Relaxed structures: LiCuPbN2

Hydrostatic pressure was applied to LiCuPbN2. The atoms and the lattice relaxed at each pressure.

LiCuPbN2 (P-4m2), unstable to distortion according to a learned potential, relaxed in LDA (SIESTA):
{"group": "P-4m2", "cell": {"a": 3.736, "c": 4.501}, "sites": [["Cu", "1a", 0, 0, 0], ["Li", "1d", 0, 0, 0.5], ["N", "2g", 0, 0.5, 0.7847], ["Pb", "1c", 0.5, 0.5, 0.5]]}

LiCuPbN2 (P-4m2), at 4 GPa, relaxed in PBEsol (VASP):
{"group": "P-4m2", "cell": {"a": 3.705, "c": 4.492}, "sites": [["Cu", "1a", 0, 0, 0], ["Li", "1d", 0, 0, 0.5], ["N", "2g", 0, 0.5, 0.7809], ["Pb", "1c", 0.5, 0.5, 0.5]]}

LiCuPbN2 (P-4m2), at 4 GPa, relaxed in LDA (SIESTA):
{"group": "P-4m2", "cell": {"a": 3.703, "c": 4.423}, "sites": [["Cu", "1a", 0, 0, 0], ["Li", "1d", 0, 0, 0.5], ["N", "2g", 0, 0.5, 0.7881], ["Pb", "1c", 0.5, 0.5, 0.5]]}

LiCuPbN2 (P-4m2), at 8 GPa, relaxed in PBEsol (VASP):
{"group": "P-4m2", "cell": {"a": 3.675, "c": 4.424}, "sites": [["Cu", "1a", 0, 0, 0], ["Li", "1d", 0, 0, 0.5], ["N", "2g", 0, 0.5, 0.7837], ["Pb", "1c", 0.5, 0.5, 0.5]]}

LiCuPbN2 (P-4m2), at 8 GPa, relaxed in LDA (SIESTA):
{"group": "P-4m2", "cell": {"a": 3.675, "c": 4.358}, "sites": [["Cu", "1a", 0, 0, 0], ["Li", "1d", 0, 0, 0.5], ["N", "2g", 0, 0.5, 0.7908], ["Pb", "1c", 0.5, 0.5, 0.5]]}

LiCuPbN2 (P-4m2), at 12 GPa, relaxed in PBEsol (VASP):
{"group": "P-4m2", "cell": {"a": 3.649, "c": 4.365}, "sites": [["Cu", "1a", 0, 0, 0], ["Li", "1d", 0, 0, 0.5], ["N", "2g", 0, 0.5, 0.7861], ["Pb", "1c", 0.5, 0.5, 0.5]]}

LiCuPbN2 (P-4m2), at 12 GPa, relaxed in LDA (SIESTA):
{"group": "P-4m2", "cell": {"a": 3.65, "c": 4.302}, "sites": [["Cu", "1a", 0, 0, 0], ["Li", "1d", 0, 0, 0.5], ["N", "2g", 0, 0.5, 0.793], ["Pb", "1c", 0.5, 0.5, 0.5]]}
